Relaxed structures: Pnma BaCu2S2(100) on Fd-3m Si(111)

2 cells of BaCu2S2(100) on 6 of Si(111), with [010] along [10-1]; the film is strained by −3.3% and −4.1% in the plane and +4.2% along its normal. The learned potential PET-MAD placed the film on the substrate, for up to three pairs of terminations. DFT then relaxed up to 6 Å on each side of the interface, with the rest of the substrate held and the rest of the film rigid, and the same atoms of each slab alone.

The interface (20 Ba, 40 Cu, 6 H, 40 S and 96 Si atoms), relaxed in r2SCAN+rVV10:
202
Lattice="3.8403 0 0 0 19.9548 0 0 0 64" pbc="T T F"
H 0.012 0.006 7.511
H 1.932 3.332 7.511
H 0.012 6.657 7.511
H 1.932 9.983 7.511
H 0.012 13.309 7.511
H 1.932 16.635 7.511
Si 0.009 0.004 9.005
Si 1.929 3.33 9.005
Si 0.009 6.655 9.005
Si 1.929 9.981 9.005
Si 0.009 13.307 9.005
Si 1.929 16.633 9.005
Si 1.928 1.111 9.761
Si 0.008 4.437 9.761
Si 1.928 7.763 9.761
Si 0.008 11.088 9.761
Si 1.928 14.414 9.761
Si 0.008 17.74 9.761
Si 1.929 1.112 12.11
Si 0.009 4.438 12.11
Si 1.929 7.764 12.11
Si 0.009 11.09 12.11
Si 1.929 14.415 12.11
Si 0.009 17.741 12.11
Si 0.01 2.22 12.89
Si 1.93 5.546 12.89
Si 0.01 8.872 12.89
Si 1.93 12.198 12.89
Si 0.01 15.523 12.89
Si 1.93 18.849 12.89
Si 0 2.217 15.236
Si 1.92 5.543 15.236
Si 0 8.869 15.236
Si 1.92 12.195 15.236
Si 0 15.52 15.236
Si 1.92 18.846 15.236
Si 0 0 16.02
Si 1.92 3.326 16.02
Si 0 6.652 16.02
Si 1.92 9.977 16.02
Si 0 13.303 16.02
Si 1.92 16.629 16.02
Si 0 0 18.372
Si 1.92 3.326 18.372
Si 0 6.652 18.372
Si 1.92 9.977 18.372
Si 0 13.303 18.372
Si 1.92 16.629 18.372
Si 1.92 1.109 19.156
Si 0 4.434 19.156
Si 1.92 7.76 19.156
Si 0 11.086 19.156
Si 1.92 14.412 19.156
Si 0 17.738 19.156
Si 1.92 1.109 21.508
Si 0 4.434 21.508
Si 1.92 7.76 21.508
Si 0 11.086 21.508
Si 1.92 14.412 21.508
Si 0 17.738 21.508
Si 0 2.217 22.291
Si 1.92 5.543 22.291
Si 0 8.869 22.291
Si 1.92 12.195 22.291
Si 0 15.52 22.291
Si 1.92 18.846 22.291
Si 0 2.217 24.643
Si 1.92 5.543 24.643
Si 0 8.869 24.643
Si 1.92 12.195 24.643
Si 0 15.52 24.643
Si 1.92 18.846 24.643
Si 0 0 25.427
Si 1.92 3.326 25.427
Si 0 6.652 25.427
Si 1.92 9.977 25.427
Si 0 13.303 25.427
Si 1.92 16.629 25.427
Si 1.874 3.361 27.806
Si 0.038 6.618 27.785
Si 1.895 9.934 27.762
Si 0.057 13.315 27.784
Si 1.895 16.635 27.798
Si 3.821 19.925 27.77
Si 1.9 1.115 28.465
Si 3.807 11.07 28.468
Si 1.974 7.724 28.565
Si 1.992 14.423 28.584
Si 3.802 17.728 28.631
Si 3.784 4.434 28.676
Si 1.916 1.113 30.797
Si 3.754 11.059 30.807
Si 2.006 7.672 30.921
Si 2.109 14.457 30.951
Si 3.772 17.698 31.027
Si 3.659 4.494 31.089
Si 3.837 2.199 31.492
Si 1.816 12.183 31.472
Si 0.123 8.858 31.608
Si 1.823 18.907 31.694
Si 0.24 15.51 31.895
Si 1.69 5.598 32.015
Cu 2.569 10.611 33.235
Cu 3.323 0.865 33.352
Cu 1.125 12.718 33.62
Cu 3.269 5.013 33.656
S 0.803 9.104 33.707
Cu 3.012 14.531 33.72
S 1.408 19.362 33.841
Cu 1.007 16.07 34.143
Cu 1.331 6.638 34.161
S 3.254 2.851 34.509
S 3.063 12.412 34.675
Cu 1.363 1.584 34.887
S 2.892 16.174 35.534
S 3.217 6.395 35.595
Ba 2.962 9.264 36.404
Ba 3.214 19.047 36.451
Ba 1.254 4.226 36.6
Ba 1.091 14.007 36.673
S 1.275 1.256 37.351
S 1.073 11.213 37.573
Cu 3.098 6.472 38.104
Cu 3.058 16.349 38.126
Cu 3.185 1.962 38.455
Cu 2.999 11.958 38.563
S 1.164 7.574 38.729
S 1.164 17.552 38.729
S 3.088 4.228 39.156
S 3.088 14.206 39.156
Cu 1.165 9.771 39.423
Cu 1.165 19.748 39.423
Cu 1.168 5.423 39.754
Cu 1.168 15.4 39.754
S 3.086 0.55 40.462
S 3.086 10.527 40.462
Ba 1.165 2.685 41.322
Ba 1.165 12.663 41.322
Ba 3.085 7.673 41.353
Ba 3.085 17.651 41.353
S 1.168 5.537 42.211
S 1.168 15.515 42.211
Cu 3.088 0.435 42.925
Cu 3.088 10.412 42.925
Cu 3.087 4.78 43.253
Cu 3.087 14.758 43.253
S 1.167 9.215 43.517
S 1.167 19.193 43.517
S 3.084 2.585 43.948
S 3.084 12.562 43.948
Cu 1.164 7.021 44.212
Cu 1.164 16.999 44.212
Cu 1.164 1.386 44.542
Cu 1.164 11.364 44.542
S 3.084 6.265 45.25
S 3.084 16.242 45.25
Ba 1.166 4.127 46.103
Ba 3.087 9.116 46.15
Ba 1.166 14.104 46.103
Ba 3.087 19.094 46.15
S 1.165 1.276 47.001
S 1.165 11.254 47.001
Cu 3.083 6.374 47.709
Cu 3.083 16.351 47.709
Cu 3.086 2.035 48.039
Cu 3.086 12.012 48.039
S 1.164 7.574 48.306
S 1.164 17.552 48.306
S 3.088 4.228 48.733
S 3.088 14.206 48.733
Cu 1.165 9.771 49
Cu 1.165 19.748 49
Cu 1.168 5.423 49.33
Cu 1.168 15.4 49.33
S 3.086 0.55 50.039
S 3.086 10.527 50.039
Ba 1.165 2.685 50.899
Ba 3.085 7.678 50.917
Ba 1.165 12.663 50.899
Ba 3.085 17.655 50.917
S 1.167 5.538 51.751
S 1.167 15.515 51.751
Cu 3.087 0.427 52.466
Cu 3.087 10.404 52.466
Cu 3.086 4.856 52.826
Cu 3.086 14.833 52.826
S 1.168 9.174 53.072
S 1.168 19.152 53.072
S 3.083 2.59 53.443
S 3.083 12.567 53.443
Cu 1.161 6.954 53.779
Cu 1.161 16.931 53.779
Cu 1.159 1.297 54.157
Cu 1.159 11.274 54.157
S 3.082 6.214 54.87
S 3.082 16.192 54.87
Ba 1.163 3.988 55.552
Ba 1.163 13.965 55.552
Ba 3.083 9.16 55.7
Ba 3.083 19.138 55.7
S 1.162 1.221 56.499
S 1.162 11.198 56.499

The strained slab of Pnma BaCu2S2(100) alone (20 Ba, 40 Cu and 40 S atoms), relaxed in r2SCAN+rVV10:
100
Lattice="3.8403 0 0 0 19.9548 0 0 0 38.4" pbc="T T F"
Cu 3.081 9.99 7.581
Cu 3.079 0.311 7.936
S 1.161 9.065 7.964
S 1.159 19.157 8.164
Cu 1.16 11.418 8.255
Cu 3.079 14.651 8.292
Cu 3.079 4.677 8.363
S 3.081 12.512 8.428
S 3.079 2.549 8.625
Cu 1.161 7.017 8.899
Cu 1.16 17.051 8.947
Cu 1.159 1.38 9.19
S 3.081 6.322 9.77
S 3.08 16.223 9.761
Ba 3.081 9.242 10.683
Ba 1.16 13.922 10.748
Ba 1.16 4.076 10.848
Ba 3.08 19.074 10.821
S 1.159 1.246 11.714
S 1.16 11.197 11.829
Cu 3.078 6.389 12.473
Cu 3.079 16.295 12.487
Cu 3.079 1.946 12.768
Cu 3.08 11.946 12.795
S 1.158 7.527 12.983
S 1.158 17.504 12.983
S 3.082 4.18 13.41
S 3.082 14.158 13.41
Cu 1.159 9.723 13.677
Cu 1.159 19.7 13.677
Cu 1.162 5.375 14.007
Cu 1.162 15.352 14.007
S 3.08 0.502 14.716
S 3.08 10.479 14.716
Ba 1.159 2.637 15.576
Ba 3.079 7.625 15.607
Ba 1.159 12.615 15.576
Ba 3.079 17.603 15.607
S 1.161 5.489 16.465
S 1.161 15.467 16.465
Cu 3.082 0.387 17.179
Cu 3.082 10.365 17.179
Cu 3.08 4.732 17.507
Cu 3.08 14.71 17.507
S 1.161 9.167 17.771
S 1.161 19.145 17.771
S 3.078 2.537 18.201
S 3.078 12.514 18.201
Cu 1.158 6.973 18.466
Cu 1.158 16.951 18.466
Cu 1.158 1.338 18.795
Cu 1.158 11.316 18.795
S 3.078 6.217 19.504
S 3.078 16.194 19.504
Ba 1.16 4.079 20.357
Ba 3.081 9.068 20.404
Ba 1.16 14.056 20.357
Ba 3.081 19.046 20.404
S 1.158 1.229 21.255
S 1.158 11.206 21.255
Cu 3.077 6.326 21.963
Cu 3.077 16.303 21.963
Cu 3.08 1.987 22.293
Cu 3.08 11.964 22.293
S 1.158 7.527 22.56
S 1.158 17.504 22.56
S 3.082 4.18 22.987
S 3.082 14.158 22.987
Cu 1.159 9.723 23.254
Cu 1.159 19.7 23.254
Cu 1.162 5.375 23.584
Cu 1.162 15.352 23.584
S 3.08 0.502 24.293
S 3.08 10.479 24.293
Ba 1.159 2.637 25.152
Ba 3.078 7.63 25.17
Ba 1.159 12.615 25.152
Ba 3.078 17.608 25.17
S 1.16 5.49 26.005
S 1.16 15.468 26.005
Cu 3.08 0.379 26.72
Cu 3.08 10.356 26.72
Cu 3.079 4.808 27.08
Cu 3.079 14.785 27.08
S 1.162 9.126 27.326
S 1.162 19.104 27.326
S 3.077 2.542 27.696
S 3.077 12.519 27.696
Cu 1.155 6.906 28.032
Cu 1.155 16.884 28.032
Cu 1.153 1.249 28.411
Cu 1.153 11.226 28.411
S 3.076 6.166 29.124
S 3.076 16.144 29.124
Ba 1.157 3.94 29.806
Ba 1.157 13.917 29.806
Ba 3.077 9.112 29.954
Ba 3.077 19.09 29.954
S 1.156 1.173 30.753
S 1.156 11.15 30.753

The interface (20 Ba, 40 Cu, 6 H, 40 S and 96 Si atoms), relaxed in r2SCAN+rVV10:
202
Lattice="3.8403 0 0 0 19.9548 0 0 0 64" pbc="T T F"
H 0.012 0.006 7.39
H 1.932 3.332 7.39
H 0.012 6.657 7.39
H 1.932 9.983 7.39
H 0.012 13.309 7.39
H 1.932 16.635 7.39
Si 0.009 0.004 8.884
Si 1.929 3.33 8.884
Si 0.009 6.655 8.884
Si 1.929 9.981 8.884
Si 0.009 13.307 8.884
Si 1.929 16.633 8.884
Si 1.928 1.111 9.64
Si 0.008 4.437 9.64
Si 1.928 7.763 9.64
Si 0.008 11.088 9.64
Si 1.928 14.414 9.64
Si 0.008 17.74 9.64
Si 1.929 1.112 11.989
Si 0.009 4.438 11.989
Si 1.929 7.764 11.989
Si 0.009 11.09 11.989
Si 1.929 14.415 11.989
Si 0.009 17.741 11.989
Si 0.01 2.22 12.768
Si 1.93 5.546 12.768
Si 0.01 8.872 12.768
Si 1.93 12.198 12.768
Si 0.01 15.523 12.768
Si 1.93 18.849 12.768
Si 0 2.217 15.115
Si 1.92 5.543 15.115
Si 0 8.869 15.115
Si 1.92 12.195 15.115
Si 0 15.52 15.115
Si 1.92 18.846 15.115
Si 0 0 15.899
Si 1.92 3.326 15.899
Si 0 6.652 15.899
Si 1.92 9.977 15.899
Si 0 13.303 15.899
Si 1.92 16.629 15.899
Si 0 0 18.251
Si 1.92 3.326 18.251
Si 0 6.652 18.251
Si 1.92 9.977 18.251
Si 0 13.303 18.251
Si 1.92 16.629 18.251
Si 1.92 1.109 19.035
Si 0 4.434 19.035
Si 1.92 7.76 19.035
Si 0 11.086 19.035
Si 1.92 14.412 19.035
Si 0 17.738 19.035
Si 1.92 1.109 21.386
Si 0 4.434 21.386
Si 1.92 7.76 21.386
Si 0 11.086 21.386
Si 1.92 14.412 21.386
Si 0 17.738 21.386
Si 0 2.217 22.17
Si 1.92 5.543 22.17
Si 0 8.869 22.17
Si 1.92 12.195 22.17
Si 0 15.52 22.17
Si 1.92 18.846 22.17
Si 0 2.217 24.522
Si 1.92 5.543 24.522
Si 0 8.869 24.522
Si 1.92 12.195 24.522
Si 0 15.52 24.522
Si 1.92 18.846 24.522
Si 0 0 25.306
Si 1.92 3.326 25.306
Si 0 6.652 25.306
Si 1.92 9.977 25.306
Si 0 13.303 25.306
Si 1.92 16.629 25.306
Si 1.852 3.315 27.649
Si 0.062 13.293 27.649
Si 3.8 6.659 27.681
Si 1.99 9.975 27.671
Si 1.954 16.636 27.681
Si 3.765 19.951 27.671
Si 3.768 4.429 28.405
Si 1.986 14.407 28.406
Si 1.823 1.111 28.458
Si 1.882 7.764 28.47
Si 0.091 11.089 28.459
Si 0.031 17.741 28.47
Si 1.77 1.063 30.823
Si 3.645 4.467 30.754
Si 0.139 11.041 30.824
Si 2.103 14.444 30.754
Si 1.759 7.788 30.856
Si 0.148 17.765 30.857
Si 1.707 5.553 31.528
Si 0.2 15.53 31.529
Si 3.624 2.255 31.563
Si 2.124 12.233 31.564
Si 3.683 8.857 31.68
Si 2.063 18.834 31.679
S 2.964 2.412 33.674
S 2.791 12.39 33.674
Ba 3.256 5.38 34.372
Ba 2.484 15.358 34.368
Ba 0.941 0.19 34.494
Ba 0.972 10.165 34.492
S 1.219 7.4 35.545
S 0.681 17.378 35.542
Cu 2.962 2.598 36.214
Cu 2.782 12.577 36.202
Cu 3.112 8.112 36.562
Cu 2.629 18.085 36.563
S 1.048 3.783 36.702
S 0.856 13.761 36.701
S 2.822 0.399 37.129
S 2.925 10.378 37.128
Cu 1.043 5.992 37.416
Cu 0.861 15.97 37.414
Cu 0.941 1.623 37.742
Cu 0.967 11.6 37.737
S 2.958 6.68 38.557
S 2.786 16.657 38.556
Ba 1.022 8.851 39.325
Ba 0.881 18.827 39.327
Ba 2.89 3.852 39.355
Ba 2.856 13.828 39.352
S 0.954 1.71 40.23
S 0.954 11.687 40.23
Cu 2.874 6.585 40.944
Cu 2.874 16.562 40.944
Cu 2.872 0.953 41.272
Cu 2.872 10.93 41.272
S 0.953 5.388 41.536
S 0.953 15.365 41.536
S 2.87 8.735 41.966
S 2.87 18.712 41.966
Cu 0.95 3.194 42.23
Cu 0.95 13.171 42.23
Cu 0.95 7.536 42.56
Cu 0.95 17.513 42.56
S 2.87 2.437 43.269
S 2.87 12.415 43.269
Ba 0.952 0.299 44.122
Ba 0.952 10.277 44.122
Ba 2.873 5.289 44.168
Ba 2.873 15.266 44.168
S 0.95 7.426 45.019
S 0.95 17.404 45.019
Cu 2.869 2.546 45.728
Cu 2.869 12.524 45.728
Cu 2.872 8.185 46.058
Cu 2.872 18.162 46.058
S 0.95 3.747 46.325
S 0.95 13.724 46.325
S 2.874 0.401 46.752
S 2.874 10.378 46.752
Cu 0.951 5.943 47.018
Cu 0.951 15.921 47.018
Cu 0.954 1.595 47.349
Cu 0.954 11.573 47.349
S 2.872 6.7 48.058
S 2.872 16.677 48.058
Ba 2.871 3.846 48.949
Ba 0.951 8.835 48.917
Ba 2.871 13.823 48.949
Ba 0.951 18.812 48.917
S 0.954 1.71 49.807
S 0.954 11.687 49.807
Cu 2.874 6.585 50.52
Cu 2.874 16.562 50.52
Cu 2.872 0.953 50.849
Cu 2.872 10.93 50.849
S 0.953 5.388 51.113
S 0.953 15.365 51.113
S 2.87 8.735 51.543
S 2.87 18.712 51.543
Cu 0.947 3.167 51.781
Cu 0.947 13.144 51.781
Cu 0.95 7.55 52.026
Cu 0.95 17.527 52.026
S 2.868 2.453 52.819
S 2.868 12.431 52.819
Ba 0.948 0.336 53.677
Ba 2.87 5.288 53.68
Ba 0.948 10.313 53.677
Ba 2.87 15.265 53.68
S 0.952 7.485 54.785
S 0.952 17.462 54.785
Cu 2.87 2.592 55.34
Cu 2.87 12.57 55.34
Cu 2.875 8.339 55.569
Cu 2.875 18.316 55.569
S 0.951 3.733 55.945
S 0.951 13.71 55.945
Cu 0.943 5.852 56.175
Cu 0.943 15.829 56.175
S 2.871 0.421 56.392
S 2.871 10.399 56.392
Cu 0.95 1.513 56.605
Cu 0.95 11.491 56.605

The strained slab of Pnma BaCu2S2(100) alone (20 Ba, 40 Cu and 40 S atoms), relaxed in r2SCAN+rVV10:
100
Lattice="3.8403 0 0 0 19.9548 0 0 0 35.84" pbc="T T F"
S 2.872 2.361 6.519
S 2.873 12.338 6.519
Ba 0.952 0.329 7.316
Ba 0.953 10.307 7.316
Ba 2.872 5.121 7.432
Ba 2.872 15.098 7.432
S 0.951 7.365 8.083
S 0.951 17.343 8.083
Cu 2.872 2.42 8.864
Cu 2.873 12.398 8.864
Cu 2.872 8.074 9.217
Cu 2.871 18.051 9.217
S 0.952 3.753 9.542
S 0.952 13.73 9.542
S 2.873 0.327 9.935
S 2.873 10.304 9.935
Cu 0.952 6.043 10.113
Cu 0.953 16.02 10.113
Cu 0.953 1.593 10.5
Cu 0.954 11.57 10.5
S 2.872 6.681 11.229
S 2.873 16.658 11.229
Ba 2.873 3.846 12.1
Ba 0.952 8.829 12.096
Ba 2.874 13.824 12.1
Ba 0.953 18.806 12.096
S 0.955 1.699 12.96
S 0.955 11.677 12.96
Cu 2.875 6.574 13.673
Cu 2.875 16.552 13.673
Cu 2.873 0.942 14.001
Cu 2.873 10.92 14.001
S 0.954 5.377 14.265
S 0.954 15.355 14.265
S 2.871 8.724 14.696
S 2.871 18.702 14.696
Cu 0.951 3.183 14.96
Cu 0.951 13.161 14.96
Cu 0.951 7.526 15.29
Cu 0.951 17.503 15.29
S 2.871 2.427 15.998
S 2.871 12.404 15.998
Ba 0.953 0.289 16.851
Ba 2.874 5.278 16.898
Ba 0.953 10.266 16.851
Ba 2.874 15.256 16.898
S 0.952 7.416 17.749
S 0.952 17.393 17.749
Cu 2.87 2.536 18.457
Cu 2.87 12.513 18.457
Cu 2.873 8.174 18.788
Cu 2.873 18.152 18.788
S 0.951 3.736 19.054
S 0.951 13.714 19.054
S 2.875 0.39 19.481
S 2.875 10.368 19.481
Cu 0.952 5.933 19.748
Cu 0.952 15.91 19.748
Cu 0.955 1.585 20.079
Cu 0.955 11.562 20.079
S 2.873 6.689 20.787
S 2.873 16.667 20.787
Ba 0.952 8.825 21.647
Ba 0.952 18.802 21.647
Ba 2.872 3.835 21.678
Ba 2.872 13.813 21.678
S 0.955 1.699 22.536
S 0.955 11.677 22.536
Cu 2.875 6.574 23.25
Cu 2.875 16.552 23.25
Cu 2.873 0.942 23.578
Cu 2.873 10.92 23.578
S 0.954 5.377 23.842
S 0.954 15.355 23.842
S 2.871 8.724 24.273
S 2.871 18.702 24.273
Cu 0.948 3.156 24.51
Cu 0.948 13.133 24.51
Cu 0.951 7.54 24.755
Cu 0.951 17.517 24.755
S 2.869 2.443 25.549
S 2.869 12.42 25.549
Ba 0.95 0.325 26.407
Ba 2.871 5.278 26.409
Ba 0.95 10.303 26.407
Ba 2.871 15.255 26.409
S 0.954 7.474 27.514
S 0.954 17.452 27.514
Cu 2.871 2.582 28.069
Cu 2.871 12.559 28.069
Cu 2.876 8.329 28.299
Cu 2.876 18.306 28.299
S 0.952 3.722 28.675
S 0.952 13.7 28.675
Cu 0.944 5.841 28.905
Cu 0.944 15.819 28.905
S 2.872 0.411 29.122
S 2.872 10.388 29.122
Cu 0.952 1.503 29.334
Cu 0.952 11.48 29.334

The interface (20 Ba, 40 Cu, 6 H, 40 S and 96 Si atoms), relaxed in r2SCAN+rVV10:
202
Lattice="3.8403 0 0 0 19.9548 0 0 0 64" pbc="T T F"
H 0.012 0.006 6.792
H 1.932 3.332 6.792
H 0.012 6.657 6.792
H 1.932 9.983 6.792
H 0.012 13.309 6.792
H 1.932 16.635 6.792
Si 0.009 0.004 8.286
Si 1.929 3.33 8.286
Si 0.009 6.655 8.286
Si 1.929 9.981 8.286
Si 0.009 13.307 8.286
Si 1.929 16.633 8.286
Si 1.928 1.111 9.042
Si 0.008 4.437 9.042
Si 1.928 7.763 9.042
Si 0.008 11.088 9.042
Si 1.928 14.414 9.042
Si 0.008 17.74 9.042
Si 1.929 1.112 11.391
Si 0.009 4.438 11.391
Si 1.929 7.764 11.391
Si 0.009 11.09 11.391
Si 1.929 14.415 11.391
Si 0.009 17.741 11.391
Si 0.01 2.22 12.171
Si 1.93 5.546 12.171
Si 0.01 8.872 12.171
Si 1.93 12.198 12.171
Si 0.01 15.523 12.171
Si 1.93 18.849 12.171
Si 0 2.217 14.518
Si 1.92 5.543 14.518
Si 0 8.869 14.518
Si 1.92 12.195 14.518
Si 0 15.52 14.518
Si 1.92 18.846 14.518
Si 0 0 15.302
Si 1.92 3.326 15.302
Si 0 6.652 15.302
Si 1.92 9.977 15.302
Si 0 13.303 15.302
Si 1.92 16.629 15.302
Si 0 0 17.653
Si 1.92 3.326 17.653
Si 0 6.652 17.653
Si 1.92 9.977 17.653
Si 0 13.303 17.653
Si 1.92 16.629 17.653
Si 1.92 1.109 18.437
Si 0 4.434 18.437
Si 1.92 7.76 18.437
Si 0 11.086 18.437
Si 1.92 14.412 18.437
Si 0 17.738 18.437
Si 1.92 1.109 20.789
Si 0 4.434 20.789
Si 1.92 7.76 20.789
Si 0 11.086 20.789
Si 1.92 14.412 20.789
Si 0 17.738 20.789
Si 0 2.217 21.573
Si 1.92 5.543 21.573
Si 0 8.869 21.573
Si 1.92 12.195 21.573
Si 0 15.52 21.573
Si 1.92 18.846 21.573
Si 0 2.217 23.924
Si 1.92 5.543 23.924
Si 0 8.869 23.924
Si 1.92 12.195 23.924
Si 0 15.52 23.924
Si 1.92 18.846 23.924
Si 0 0 24.708
Si 1.92 3.326 24.708
Si 0 6.652 24.708
Si 1.92 9.977 24.708
Si 0 13.303 24.708
Si 1.92 16.629 24.708
Si 0.001 0.018 27.059
Si 1.923 3.318 27.062
Si 0.002 6.641 27.074
Si 1.923 9.981 27.089
Si 0 13.287 27.066
Si 1.92 16.616 27.064
Si 0.004 4.423 27.827
Si 1.92 14.4 27.828
Si 3.84 17.757 27.805
Si 1.921 1.099 27.863
Si 1.922 7.762 27.865
Si 0.004 11.078 27.897
Si 1.922 1.214 30.234
Si 0.013 4.328 30.172
Si 1.925 14.302 30.197
Si 0.004 17.706 30.19
Si 1.928 7.647 30.276
Si 0.013 11.177 30.28
Si 0.008 8.88 30.639
Si 1.924 18.897 30.605
Si 0.004 15.475 30.755
Si 1.935 5.415 30.985
Si 0.002 2.178 31.154
Si 1.934 12.176 31.231
Ba 0.053 13.912 33.638
Ba 0.051 4.286 33.659
S 1.976 16.159 34.468
S 1.976 6.384 34.66
Cu 0.056 17.204 34.945
Cu 0.057 7.39 35.042
Cu 0.059 1.299 35.46
S 1.979 2.512 35.634
Cu 0.061 11.244 35.607
S 1.98 12.446 35.726
S 0.059 19.075 36.139
S 0.06 9.138 36.341
Cu 1.979 4.75 36.407
Cu 1.979 14.734 36.359
Cu 1.98 0.252 36.669
Cu 1.981 10.259 36.897
S 0.06 5.276 37.58
S 0.06 15.272 37.555
Ba 1.98 7.456 38.296
Ba 1.98 17.461 38.251
Ba 0.061 2.482 38.432
Ba 0.061 12.493 38.485
S 1.981 0.335 39.259
S 1.981 10.318 39.305
Cu 0.063 5.219 39.968
Cu 0.063 15.196 39.968
Cu 0.061 9.564 40.296
Cu 0.061 19.541 40.296
S 1.982 4.021 40.56
S 1.982 13.999 40.56
S 0.059 7.369 40.99
S 0.059 17.346 40.99
Cu 1.979 1.827 41.254
Cu 1.979 11.805 41.254
Cu 1.979 6.17 41.584
Cu 1.979 16.147 41.584
S 0.059 1.071 42.292
S 0.059 11.048 42.292
Ba 1.981 8.91 43.146
Ba 1.981 18.888 43.146
Ba 0.062 3.922 43.192
Ba 0.062 13.9 43.192
S 1.98 6.06 44.043
S 1.98 16.037 44.043
Cu 0.058 1.18 44.751
Cu 0.058 11.157 44.751
Cu 0.061 6.819 45.082
Cu 0.061 16.796 45.082
S 1.979 2.381 45.348
S 1.979 12.358 45.348
S 0.063 9.012 45.776
S 0.063 18.989 45.776
Cu 1.981 4.577 46.042
Cu 1.981 14.554 46.042
Cu 1.983 0.229 46.373
Cu 1.983 10.207 46.373
S 0.061 5.334 47.082
S 0.061 15.311 47.082
Ba 1.98 7.469 47.941
Ba 1.98 17.446 47.941
Ba 0.06 2.479 47.972
Ba 0.06 12.457 47.972
S 1.983 0.343 48.831
S 1.983 10.321 48.831
Cu 0.063 5.219 49.544
Cu 0.063 15.196 49.544
Cu 0.061 9.564 49.872
Cu 0.061 19.541 49.872
S 1.982 4.021 50.136
S 1.982 13.999 50.136
S 0.059 7.369 50.567
S 0.059 17.346 50.567
Cu 1.979 1.827 50.831
Cu 1.979 11.805 50.831
Cu 1.979 6.17 51.161
Cu 1.979 16.147 51.161
S 0.059 1.059 51.825
S 0.059 11.037 51.825
Ba 1.98 8.9 52.633
Ba 1.98 18.877 52.633
Ba 0.059 3.917 52.808
Ba 0.059 13.895 52.808
S 1.979 6.097 53.571
S 1.979 16.075 53.571
Cu 0.059 1.208 54.211
Cu 0.059 11.185 54.211
Cu 0.059 6.63 54.698
Cu 0.059 16.607 54.698
S 1.98 2.294 54.819
S 1.98 12.271 54.819
Cu 1.981 0.173 55.543
S 0.061 8.925 55.51
Cu 1.981 10.151 55.543
S 0.061 18.902 55.51
Cu 1.981 4.09 56.101
Cu 1.981 14.067 56.101
S 0.061 5.101 56.649
S 0.061 15.078 56.649
Ba 1.979 7.219 57.201
Ba 1.979 17.196 57.201

The strained slab of Pnma BaCu2S2(100) alone (20 Ba, 40 Cu and 40 S atoms), relaxed in r2SCAN+rVV10:
100
Lattice="3.8403 0 0 0 19.9548 0 0 0 38.4" pbc="T T F"
Ba 0.076 4.15 7.548
Ba 0.077 14.127 7.546
S 1.997 6.268 8.102
S 1.997 16.244 8.099
Cu 0.076 7.252 8.65
Cu 0.077 17.229 8.649
Cu 0.076 1.216 9.23
S 1.997 2.431 9.248
Cu 0.076 11.194 9.228
S 1.997 12.409 9.247
S 0.077 9.065 9.917
S 0.077 19.041 9.917
Cu 1.997 4.699 10.046
Cu 1.997 14.681 10.043
Cu 1.997 0.184 10.525
Cu 1.997 10.164 10.525
S 0.077 5.239 11.167
S 0.077 15.216 11.166
Ba 1.997 7.428 11.949
Ba 1.997 17.404 11.951
Ba 0.077 2.454 12.128
Ba 0.077 12.432 12.127
S 1.997 0.3 12.929
S 1.997 10.278 12.928
Cu 0.079 5.184 13.608
Cu 0.079 15.161 13.608
Cu 0.078 9.529 13.936
Cu 0.078 19.506 13.936
S 1.998 3.987 14.2
S 1.998 13.964 14.2
S 0.075 7.334 14.631
S 0.075 17.311 14.631
Cu 1.995 1.792 14.895
Cu 1.995 11.77 14.895
Cu 1.996 6.135 15.225
Cu 1.996 16.112 15.225
S 0.076 1.036 15.933
S 0.076 11.013 15.933
Ba 0.078 3.888 16.833
Ba 1.997 8.876 16.787
Ba 0.078 13.865 16.833
Ba 1.997 18.853 16.787
S 1.996 6.025 17.684
S 1.996 16.003 17.684
Cu 0.074 1.145 18.392
Cu 0.074 11.123 18.392
Cu 0.077 6.784 18.723
Cu 0.077 16.761 18.723
S 1.996 2.346 18.989
S 1.996 12.323 18.989
S 0.08 8.977 19.416
S 0.08 18.954 19.416
Cu 1.997 4.542 19.683
Cu 1.997 14.52 19.683
Cu 2 0.194 20.014
Cu 2 10.172 20.014
S 0.077 5.299 20.722
S 0.077 15.276 20.722
Ba 0.076 2.445 21.613
Ba 1.996 7.434 21.582
Ba 0.076 12.422 21.613
Ba 1.996 17.411 21.582
S 1.999 0.308 22.471
S 1.999 10.286 22.471
Cu 0.079 5.184 23.185
Cu 0.079 15.161 23.185
Cu 0.078 9.529 23.513
Cu 0.078 19.506 23.513
S 1.998 3.987 23.777
S 1.998 13.964 23.777
S 0.075 7.334 24.208
S 0.075 17.311 24.208
Cu 1.995 1.792 24.472
Cu 1.995 11.77 24.472
Cu 1.996 6.135 24.802
Cu 1.996 16.112 24.802
S 0.076 1.024 25.466
S 0.076 11.002 25.466
Ba 1.996 8.865 26.274
Ba 1.996 18.842 26.274
Ba 0.076 3.882 26.449
Ba 0.076 13.86 26.449
S 1.995 6.062 27.212
S 1.995 16.04 27.212
Cu 0.075 1.173 27.852
Cu 0.075 11.15 27.852
Cu 0.075 6.595 28.339
Cu 0.075 16.572 28.339
S 1.996 2.259 28.46
S 1.996 12.236 28.46
Cu 1.997 0.139 29.184
S 0.077 8.89 29.151
Cu 1.997 10.116 29.184
S 0.077 18.867 29.151
Cu 1.997 4.055 29.742
Cu 1.997 14.032 29.742
S 0.077 5.066 30.29
S 0.077 15.043 30.29
Ba 1.995 7.184 30.842
Ba 1.995 17.161 30.842
